Relaxed structures from a DFT study of the reaction SiMe3(NMe2) → SiMe3* + NMe2* (dissociative adsorption) on W(110), with half a layer of O in threefold hollows (2×1)

They can include metastable forms and reference structures, such as a clean host or a free molecule. Learned potentials proposed many of the starting structures, and made any amorphous part.

A slab (C5H15NO8SiW64), relaxed in r2SCAN+rVV10 with the first 32 atoms held:
94
Lattice="10.9511 0 0 -3.6504 10.3248 0 0 0 27.5" pbc="T T F"
W 0.913 1.291 6
W 3.65 1.291 6
W 6.388 1.291 6
W 9.126 1.291 6
W 0 3.872 6
W 2.738 3.872 6
W 5.475 3.872 6
W 8.213 3.872 6
W -0.913 6.453 6
W 1.825 6.453 6
W 4.563 6.453 6
W 7.301 6.453 6
W -1.825 9.034 6
W 0.913 9.034 6
W 3.65 9.034 6
W 6.388 9.034 6
W 0 0 8.235
W 2.738 0 8.235
W 5.476 0 8.235
W 8.213 0 8.235
W -0.913 2.581 8.235
W 1.825 2.581 8.235
W 4.563 2.581 8.235
W 7.301 2.581 8.235
W -1.825 5.162 8.235
W 0.913 5.162 8.235
W 3.65 5.162 8.235
W 6.388 5.162 8.235
W -2.738 7.744 8.235
W 0 7.744 8.235
W 2.738 7.744 8.235
W 5.475 7.744 8.235
W 0.903 1.301 10.499
W 3.632 1.303 10.46
W 6.379 1.301 10.499
W 9.108 1.301 10.459
W -0.014 3.885 10.502
W 2.719 3.883 10.46
W 5.467 3.882 10.499
W 8.196 3.885 10.465
W -0.924 6.462 10.506
W 1.806 6.465 10.459
W 4.555 6.462 10.497
W 7.287 6.463 10.466
W -1.835 9.044 10.5
W 0.895 9.048 10.459
W 3.641 9.044 10.498
W 6.371 9.046 10.459
W 5.376 0.085 12.662
W 10.852 0.084 12.664
W 1.838 2.556 12.716
W 7.312 2.555 12.711
W 4.459 2.662 12.661
W 9.937 2.663 12.658
W 0.927 5.138 12.712
W 6.4 5.136 12.716
W 3.544 5.247 12.659
W 9.02 5.237 12.701
W 0.017 7.722 12.71
W 5.486 7.72 12.708
W 2.639 7.828 12.661
W 8.111 7.829 12.664
W -0.898 10.302 12.715
W 4.578 10.299 12.716
O 1.332 0.907 13.86
O 6.812 0.906 13.859
O 0.425 3.486 13.859
O 5.894 3.484 13.855
O -0.475 6.088 13.858
O 4.987 6.069 13.854
O 4.074 8.649 13.858
O -1.392 8.654 13.856
H 6.94 7.395 15.274
H 8.911 2.689 15.539
H -0.391 4.408 15.847
H 7.209 2.995 15.922
H 5.346 4.692 15.911
H -2.52 7.767 16.142
C 8.232 3.22 16.222
N 8.49 4.653 16.165
C 7.41 7.4 16.265
C -1.069 4.926 16.527
H -0.858 5.994 16.458
C 5.636 4.96 16.926
H 6.864 8.124 16.876
Si 7.344 5.695 17.019
H 8.404 2.8 17.226
H 4.911 5.69 17.295
H 5.555 4.068 17.553
H -0.846 4.59 17.551
C 7.839 5.825 18.824
H -2.167 6.356 18.957
H 7.941 4.84 19.285
H 7.074 6.37 19.382

A slab (C5H15NO8SiW64), relaxed in r2SCAN+rVV10 with the first 32 atoms held:
94
Lattice="10.9511 0 0 -3.6504 10.3248 0 0 0 27.5" pbc="T T F"
W 0.913 1.291 6
W 3.65 1.291 6
W 6.388 1.291 6
W 9.126 1.291 6
W 0 3.872 6
W 2.738 3.872 6
W 5.475 3.872 6
W 8.213 3.872 6
W -0.913 6.453 6
W 1.825 6.453 6
W 4.563 6.453 6
W 7.301 6.453 6
W -1.825 9.034 6
W 0.913 9.034 6
W 3.65 9.034 6
W 6.388 9.034 6
W 0 0 8.235
W 2.738 0 8.235
W 5.476 0 8.235
W 8.213 0 8.235
W -0.913 2.581 8.235
W 1.825 2.581 8.235
W 4.563 2.581 8.235
W 7.301 2.581 8.235
W -1.825 5.162 8.235
W 0.913 5.162 8.235
W 3.65 5.162 8.235
W 6.388 5.162 8.235
W -2.738 7.744 8.235
W 0 7.744 8.235
W 2.738 7.744 8.235
W 5.475 7.744 8.235
W 0.905 1.302 10.506
W 3.626 1.305 10.467
W 6.379 1.301 10.499
W 9.108 1.3 10.454
W -0.002 3.876 10.502
W 2.715 3.88 10.475
W 5.467 3.883 10.498
W 8.196 3.882 10.458
W -0.921 6.462 10.497
W 1.809 6.464 10.459
W 4.554 6.461 10.499
W 7.284 6.465 10.46
W -1.833 9.044 10.498
W 0.896 9.046 10.459
W 3.641 9.044 10.498
W 6.369 9.043 10.455
W 10.848 0.077 12.647
W 4.478 2.661 12.649
W 5.385 0.08 12.661
W 7.326 2.554 12.715
W 9.94 2.66 12.652
W 0.928 5.141 12.713
W 6.409 5.138 12.714
W 9.026 5.248 12.656
W 3.551 5.255 12.662
W 0.017 7.719 12.713
W 5.492 7.719 12.713
W 2.642 7.827 12.664
W 8.117 7.826 12.662
W -0.897 10.299 12.711
W 4.577 10.297 12.714
W 1.87 2.565 12.821
O 1.316 0.857 13.858
O 6.811 0.906 13.862
O 0.374 3.512 13.858
O 5.91 3.485 13.857
O -0.487 6.073 13.856
O 5.001 6.073 13.86
O -1.396 8.65 13.859
O 4.077 8.649 13.861
H 4.261 1.652 15.35
H 4.215 3.999 15.418
H 10.204 1.657 15.483
H 2.681 4.886 15.546
N 2.514 2.785 15.734
H 2.862 0.707 15.886
C 3.254 4.039 15.935
H 0.019 4.857 15.903
C 3.397 1.648 16.026
H 0.292 0.456 16.252
C -0.171 1.435 16.384
Si 1.065 2.761 16.812
C 0.281 4.45 16.878
H 3.469 4.237 16.996
H 3.79 1.681 17.05
H 10.074 1.361 17.218
H 0.92 5.17 17.394
H -0.644 4.368 17.459
C 1.671 2.369 18.547
H 1.984 1.329 18.658
H 2.499 3.006 18.866
H 0.847 2.537 19.247

A slab (C5H15NO8SiW64), relaxed in r2SCAN+rVV10 with the first 32 atoms held:
94
Lattice="10.9511 0 0 -3.6504 10.3248 0 0 0 27.5" pbc="T T F"
W 0.913 1.291 6
W 3.65 1.291 6
W 6.388 1.291 6
W 9.126 1.291 6
W 0 3.872 6
W 2.738 3.872 6
W 5.475 3.872 6
W 8.213 3.872 6
W -0.913 6.453 6
W 1.825 6.453 6
W 4.563 6.453 6
W 7.301 6.453 6
W -1.825 9.034 6
W 0.913 9.034 6
W 3.65 9.034 6
W 6.388 9.034 6
W 0 0 8.235
W 2.738 0 8.235
W 5.476 0 8.235
W 8.213 0 8.235
W -0.913 2.581 8.235
W 1.825 2.581 8.235
W 4.563 2.581 8.235
W 7.301 2.581 8.235
W -1.825 5.162 8.235
W 0.913 5.162 8.235
W 3.65 5.162 8.235
W 6.388 5.162 8.235
W -2.738 7.744 8.235
W 0 7.744 8.235
W 2.738 7.744 8.235
W 5.475 7.744 8.235
W 0.894 1.308 10.502
W 3.63 1.301 10.456
W 6.381 1.301 10.499
W 9.112 1.31 10.478
W -0.011 3.879 10.515
W 2.72 3.886 10.456
W 5.468 3.881 10.495
W 8.21 3.874 10.476
W -0.922 6.464 10.495
W 1.81 6.473 10.451
W 4.554 6.463 10.497
W 7.284 6.462 10.458
W -1.838 9.043 10.498
W 0.892 9.049 10.457
W 3.641 9.046 10.495
W 6.368 9.042 10.456
W 10.842 0.072 12.642
W 5.365 0.078 12.661
W 7.302 2.549 12.712
W 1.837 2.561 12.7
W 4.45 2.668 12.653
W 6.407 5.135 12.713
W 0.936 5.153 12.693
W 9.029 5.242 12.653
W 3.56 5.251 12.655
W 0.01 7.728 12.708
W 5.49 7.715 12.712
W 2.636 7.831 12.655
W 8.114 7.822 12.667
W -0.905 10.3 12.71
W 4.564 10.296 12.704
W 9.929 2.634 12.813
O 1.325 0.899 13.845
O -0.483 6.077 13.844
O 6.79 0.893 13.859
O 5.892 3.481 13.853
O 0.502 3.564 13.869
O 4.989 6.066 13.858
O 4.074 8.643 13.855
O -1.412 8.651 13.861
H 8.729 0.375 15.312
H 7.557 2.397 15.501
H 2.223 2.9 15.609
H 10.46 0.281 15.707
N 9.667 2.245 15.655
H 8.399 3.948 15.682
H -0.199 5.253 15.846
C 9.526 0.803 15.926
C 8.385 2.904 15.997
H 1.817 1.3 16.235
C 1.738 2.37 16.43
Si -0.008 2.93 16.762
C -0.147 4.782 16.826
H 9.252 0.606 16.971
H 8.179 2.867 17.076
H 2.307 2.583 17.341
H 0.739 5.173 17.335
H -1.018 5.099 17.404
C -0.381 2.287 18.492
H -0.111 1.236 18.615
H 9.531 2.408 18.803
H 0.232 2.86 19.193

A slab (C5H15NO8SiW64), relaxed in r2SCAN+rVV10 with the first 32 atoms held:
94
Lattice="10.9511 0 0 -3.6504 10.3248 0 0 0 27.5" pbc="T T F"
W 0.913 1.291 6
W 3.65 1.291 6
W 6.388 1.291 6
W 9.126 1.291 6
W 0 3.872 6
W 2.738 3.872 6
W 5.476 3.872 6
W 8.213 3.872 6
W -0.913 6.453 6
W 1.825 6.453 6
W 4.563 6.453 6
W 7.301 6.453 6
W -1.825 9.034 6
W 0.913 9.034 6
W 3.65 9.034 6
W 6.388 9.034 6
W 0 0 8.235
W 2.738 0 8.235
W 5.476 0 8.235
W 8.213 0 8.235
W -0.913 2.581 8.235
W 1.825 2.581 8.235
W 4.563 2.581 8.235
W 7.301 2.581 8.235
W -1.825 5.162 8.235
W 0.913 5.162 8.235
W 3.65 5.162 8.235
W 6.388 5.162 8.235
W -2.738 7.744 8.235
W 0 7.744 8.235
W 2.738 7.744 8.235
W 5.476 7.744 8.235
W 0.902 1.3 10.497
W 3.632 1.303 10.459
W 6.379 1.301 10.498
W 9.107 1.301 10.459
W -0.013 3.885 10.501
W 2.719 3.883 10.46
W 5.467 3.882 10.498
W 8.196 3.885 10.465
W -0.924 6.463 10.505
W 1.806 6.465 10.459
W 4.554 6.462 10.496
W 7.287 6.463 10.466
W -1.835 9.045 10.499
W 0.896 9.048 10.458
W 3.641 9.044 10.498
W 6.37 9.046 10.459
W 5.377 0.087 12.661
W 10.853 0.085 12.663
W 1.837 2.556 12.713
W 7.312 2.557 12.709
W 4.458 2.663 12.66
W 9.937 2.664 12.656
W 0.927 5.14 12.711
W 6.4 5.137 12.716
W 3.545 5.249 12.658
W 9.021 5.238 12.702
W 0.017 7.724 12.709
W 5.486 7.721 12.707
W 2.64 7.829 12.661
W 8.111 7.83 12.663
W -0.898 10.303 12.715
W 4.579 10.301 12.716
O 1.332 0.909 13.859
O 6.814 0.908 13.859
O 0.424 3.489 13.857
O 5.893 3.486 13.853
O -0.472 6.092 13.857
O 4.988 6.072 13.854
O -1.393 8.657 13.857
O 4.074 8.652 13.858
H 6.912 7.405 15.311
H 8.968 2.688 15.55
H -0.364 4.424 15.844
H 7.253 2.981 15.89
H 5.359 4.696 15.898
H -2.516 7.751 16.133
C 8.268 3.216 16.212
N 8.515 4.651 16.153
C 7.416 7.391 16.285
C -1.048 4.935 16.523
H -0.846 6.005 16.457
C 5.657 4.933 16.918
H 6.898 8.11 16.926
Si 7.36 5.676 17.018
H 8.418 2.802 17.223
H 4.932 5.647 17.317
H 5.585 4.021 17.517
H -0.826 4.598 17.546
C 7.854 5.783 18.825
H -2.158 6.32 18.97
H 7.963 4.791 19.27
H 7.082 6.311 19.391

A slab (C5H15NO8SiW64), relaxed in r2SCAN+rVV10 with the first 32 atoms held:
94
Lattice="10.9511 0 0 -3.6504 10.3248 0 0 0 27.5" pbc="T T F"
W 0.913 1.291 6
W 3.65 1.291 6
W 6.388 1.291 6
W 9.126 1.291 6
W 0 3.872 6
W 2.738 3.872 6
W 5.475 3.872 6
W 8.213 3.872 6
W -0.913 6.453 6
W 1.825 6.453 6
W 4.563 6.453 6
W 7.301 6.453 6
W -1.825 9.034 6
W 0.913 9.034 6
W 3.65 9.034 6
W 6.388 9.034 6
W 0 0 8.235
W 2.738 0 8.235
W 5.476 0 8.235
W 8.213 0 8.235
W -0.913 2.581 8.235
W 1.825 2.581 8.235
W 4.563 2.581 8.235
W 7.301 2.581 8.235
W -1.825 5.162 8.235
W 0.913 5.162 8.235
W 3.65 5.162 8.235
W 6.388 5.162 8.235
W -2.738 7.744 8.235
W 0 7.744 8.235
W 2.738 7.744 8.235
W 5.475 7.744 8.235
W 3.628 1.299 10.447
W 0.905 1.303 10.495
W 6.381 1.294 10.49
W 9.115 1.304 10.465
W -0.017 3.896 10.514
W 2.716 3.887 10.456
W 5.459 3.871 10.487
W 8.191 3.889 10.473
W 7.298 6.449 10.49
W -0.916 6.463 10.51
W 1.813 6.469 10.456
W 4.564 6.451 10.5
W -1.834 9.046 10.487
W 0.898 9.05 10.453
W 3.646 9.044 10.494
W 6.37 9.042 10.454
W 4.454 2.677 12.636
W 9.912 2.684 12.643
W 8.109 7.871 12.633
W 5.375 0.078 12.653
W 10.859 0.075 12.66
W 7.305 2.527 12.697
W 1.838 2.568 12.701
W 0.911 5.152 12.707
W 3.563 5.256 12.666
W 0.016 7.706 12.705
W 5.477 7.716 12.703
W 2.637 7.822 12.656
W -0.894 10.312 12.698
W 4.584 10.282 12.717
W 6.42 5.138 12.791
W 9.042 5.18 12.806
O -1.355 8.678 13.84
O 1.34 0.902 13.857
O 6.806 0.883 13.853
O 5.862 3.397 13.864
O -0.423 6.11 13.918
O 4.973 6.087 13.89
O 4.069 8.645 13.855
O 0.567 3.454 14.131
N 7.775 5.345 14.553
H 7.383 7.455 14.71
H 7.991 3.3 15.125
C 7.708 6.589 15.323
C 7.828 4.28 15.573
H 2.899 1.893 15.744
Si 0.854 3.335 15.822
H 3.33 3.612 15.779
H -2.274 6.837 15.768
H 9.647 2.106 16.062
H 6.889 4.248 16.134
H 6.942 6.518 16.103
H 0.088 1.037 16.213
C 2.624 2.866 16.154
H 1.306 5.727 16.168
H 8.651 4.474 16.267
H -0.41 5.429 16.38
C -0.295 2.026 16.471
C 0.579 5.015 16.567
H 2.75 2.816 17.242
H -0.371 2.092 17.56
H 0.733 4.949 17.649

A slab (C5H15NO8SiW64), relaxed in r2SCAN+rVV10 with the first 32 atoms held:
94
Lattice="10.9511 0 0 -3.6504 10.3248 0 0 0 27.5" pbc="T T F"
W 0.913 1.291 6
W 3.65 1.291 6
W 6.388 1.291 6
W 9.126 1.291 6
W 0 3.872 6
W 2.738 3.872 6
W 5.475 3.872 6
W 8.213 3.872 6
W -0.913 6.453 6
W 1.825 6.453 6
W 4.563 6.453 6
W 7.301 6.453 6
W -1.825 9.034 6
W 0.913 9.034 6
W 3.65 9.034 6
W 6.388 9.034 6
W 0 0 8.235
W 2.738 0 8.235
W 5.476 0 8.235
W 8.213 0 8.235
W -0.913 2.581 8.235
W 1.825 2.581 8.235
W 4.563 2.581 8.235
W 7.301 2.581 8.235
W -1.825 5.162 8.235
W 0.913 5.162 8.235
W 3.65 5.162 8.235
W 6.388 5.162 8.235
W -2.738 7.744 8.235
W 0 7.744 8.235
W 2.738 7.744 8.235
W 5.475 7.744 8.235
W 3.628 1.3 10.448
W 0.905 1.303 10.495
W 6.381 1.294 10.49
W 9.115 1.304 10.464
W -0.016 3.897 10.514
W 2.716 3.887 10.457
W 5.459 3.871 10.488
W 8.191 3.889 10.472
W 7.297 6.448 10.49
W -0.915 6.463 10.51
W 1.813 6.469 10.456
W 4.564 6.45 10.5
W -1.833 9.047 10.487
W 0.898 9.05 10.454
W 3.645 9.043 10.494
W 6.37 9.042 10.453
W 4.454 2.677 12.637
W 9.912 2.683 12.64
W 8.109 7.871 12.633
W 5.374 0.078 12.653
W 10.858 0.073 12.659
W 7.305 2.525 12.697
W 1.836 2.568 12.703
W 0.912 5.152 12.708
W 3.563 5.255 12.667
W 0.015 7.707 12.706
W 5.477 7.714 12.703
W 2.637 7.821 12.656
W -0.896 10.312 12.7
W 4.584 10.28 12.716
W 6.421 5.135 12.792
W 9.043 5.182 12.804
O -1.357 8.677 13.841
O 1.334 0.901 13.859
O 6.806 0.881 13.852
O 5.865 3.394 13.866
O -0.423 6.11 13.918
O 4.974 6.086 13.89
O 4.069 8.644 13.855
O 0.559 3.456 14.129
N 7.779 5.343 14.551
H 7.382 7.45 14.716
H 8.068 3.301 15.124
C 7.698 6.582 15.328
C 7.857 4.274 15.567
H 10.136 1.485 15.653
H 3.321 3.51 15.747
H 2.83 1.807 15.772
Si 0.838 3.324 15.822
H -2.29 6.827 15.787
H 6.912 4.206 16.116
H 6.922 6.502 16.097
C 2.594 2.801 16.152
H 1.37 5.703 16.172
H 8.662 4.503 16.271
H -0.356 5.454 16.374
C -0.374 2.063 16.472
C 0.619 5.012 16.566
H 9.762 2.515 17.039
H 0.14 1.353 17.125
H 2.727 2.784 17.24
H 0.764 4.941 17.648

A slab (C5H15NO8SiW64), relaxed in r2SCAN+rVV10 with the first 32 atoms held:
94
Lattice="10.9511 0 0 -3.6504 10.3248 0 0 0 27.5" pbc="T T F"
W 0.913 1.291 6
W 3.65 1.291 6
W 6.388 1.291 6
W 9.126 1.291 6
W 0 3.872 6
W 2.738 3.872 6
W 5.475 3.872 6
W 8.213 3.872 6
W -0.913 6.453 6
W 1.825 6.453 6
W 4.563 6.453 6
W 7.301 6.453 6
W -1.825 9.034 6
W 0.913 9.034 6
W 3.65 9.034 6
W 6.388 9.034 6
W 0 0 8.235
W 2.738 0 8.235
W 5.476 0 8.235
W 8.213 0 8.235
W -0.913 2.581 8.235
W 1.825 2.581 8.235
W 4.563 2.581 8.235
W 7.301 2.581 8.235
W -1.825 5.162 8.235
W 0.913 5.162 8.235
W 3.65 5.162 8.235
W 6.388 5.162 8.235
W -2.738 7.744 8.235
W 0 7.744 8.235
W 2.738 7.744 8.235
W 5.475 7.744 8.235
W 8.201 3.884 10.445
W 0.898 1.299 10.505
W 3.62 1.312 10.477
W 6.37 1.311 10.5
W 9.112 1.298 10.453
W 0.01 3.869 10.508
W 2.726 3.87 10.496
W 5.477 3.887 10.499
W -0.92 6.46 10.49
W 1.81 6.462 10.451
W 4.555 6.464 10.494
W 7.289 6.473 10.456
W -1.834 9.041 10.49
W 0.898 9.043 10.45
W 3.643 9.043 10.494
W 6.367 9.043 10.455
W 5.375 0.076 12.644
W 9.935 2.679 12.632
W 9.037 5.233 12.638
W 10.854 0.091 12.655
W 7.323 2.556 12.697
W 0.914 5.129 12.707
W 6.403 5.127 12.691
W 3.551 5.279 12.651
W 0.027 7.709 12.701
W 5.499 7.724 12.709
W 2.648 7.815 12.666
W 8.111 7.829 12.655
W -0.927 10.284 12.688
W 4.576 10.292 12.713
W 4.469 2.617 12.763
W 1.872 2.571 12.886
O -0.479 6.079 13.847
O -1.381 8.631 13.841
O 1.313 0.811 13.902
O 6.812 0.895 13.856
O 5.984 3.499 13.893
O 5.033 6.081 13.852
O 4.069 8.645 13.86
O 0.376 3.476 14.173
N 3.344 2.657 14.584
H 3.044 4.743 14.894
H 3.541 0.563 15.019
C 3.438 3.86 15.418
H 8.531 4.64 15.412
C 3.669 1.538 15.493
H 8.459 2.882 15.635
H 4.476 4.06 15.7
H 4.715 1.616 15.812
Si -0.12 3.686 15.813
C 8.976 3.794 15.943
H 1.356 5.722 15.87
H 0.473 1.295 16.12
H 2.836 3.75 16.324
H 3.025 1.562 16.375
C 0.596 5.269 16.506
H -0.201 6.007 16.612
C 0.397 2.171 16.766
H 8.767 3.944 17.011
H 1.348 2.297 17.284
H -0.36 1.967 17.527
H 1.038 5.095 17.49

A slab (C5H15NO8SiW64), relaxed in r2SCAN+rVV10 with the first 32 atoms held:
94
Lattice="10.9511 0 0 -3.6504 10.3248 0 0 0 27.5" pbc="T T F"
W 0.913 1.291 6
W 3.65 1.291 6
W 6.388 1.291 6
W 9.126 1.291 6
W 0 3.872 6
W 2.738 3.872 6
W 5.476 3.872 6
W 8.213 3.872 6
W -0.913 6.453 6
W 1.825 6.453 6
W 4.563 6.453 6
W 7.301 6.453 6
W -1.825 9.034 6
W 0.913 9.034 6
W 3.65 9.034 6
W 6.388 9.034 6
W 0 0 8.235
W 2.738 0 8.235
W 5.476 0 8.235
W 8.213 0 8.235
W -0.913 2.581 8.235
W 1.825 2.581 8.235
W 4.563 2.581 8.235
W 7.301 2.581 8.235
W -1.825 5.162 8.235
W 0.913 5.162 8.235
W 3.65 5.162 8.235
W 6.388 5.162 8.235
W -2.738 7.744 8.235
W 0 7.744 8.235
W 2.738 7.744 8.235
W 5.476 7.744 8.235
W 6.366 9.043 10.446
W 0.896 1.29 10.487
W 3.629 1.308 10.472
W 6.372 1.315 10.514
W 9.104 1.306 10.456
W 0.001 3.869 10.501
W 2.735 3.867 10.489
W 5.473 3.881 10.511
W 8.201 3.888 10.456
W -0.917 6.462 10.494
W 1.807 6.461 10.453
W 4.555 6.465 10.487
W 7.287 6.468 10.452
W -1.832 9.038 10.489
W 0.901 9.048 10.464
W 3.643 9.046 10.495
W 5.349 0.101 12.643
W 10.842 0.095 12.635
W 3.546 5.289 12.633
W 7.3 2.569 12.707
W 9.951 2.674 12.667
W 0.914 5.134 12.703
W 6.404 5.124 12.705
W 9.025 5.24 12.656
W 0.021 7.7 12.717
W 5.494 7.73 12.698
W 2.645 7.817 12.659
W 8.113 7.821 12.652
W -0.909 10.269 12.697
W 4.575 10.312 12.701
W 1.857 2.555 12.791
W 4.479 2.598 12.806
O 5.033 6.096 13.84
O 1.3 0.814 13.864
O 0.41 3.505 13.889
O 5.965 3.527 13.917
O -0.494 6.063 13.854
O -1.408 8.625 13.852
O 4.078 8.643 13.855
O 6.954 0.871 14.131
N 3.212 2.767 14.552
H 2.82 4.876 14.709
H 3.433 0.723 15.127
C 3.144 4.011 15.322
C 3.267 1.702 15.573
H 5.637 9.63 15.742
Si 7.247 0.755 15.822
H 9.724 1.022 15.762
H 4.113 4.257 15.768
C 9.018 0.282 16.147
H 2.327 1.669 16.133
H 2.377 3.94 16.102
H 2.78 8.789 16.147
H 7.703 3.148 16.163
H 1.418 9.908 16.161
H 4.09 1.9 16.267
H 5.988 2.849 16.384
C 2.451 9.774 16.483
C 6.978 2.436 16.566
H 9.15 0.24 17.234
H 7.138 2.371 17.647
H 2.465 9.785 17.577
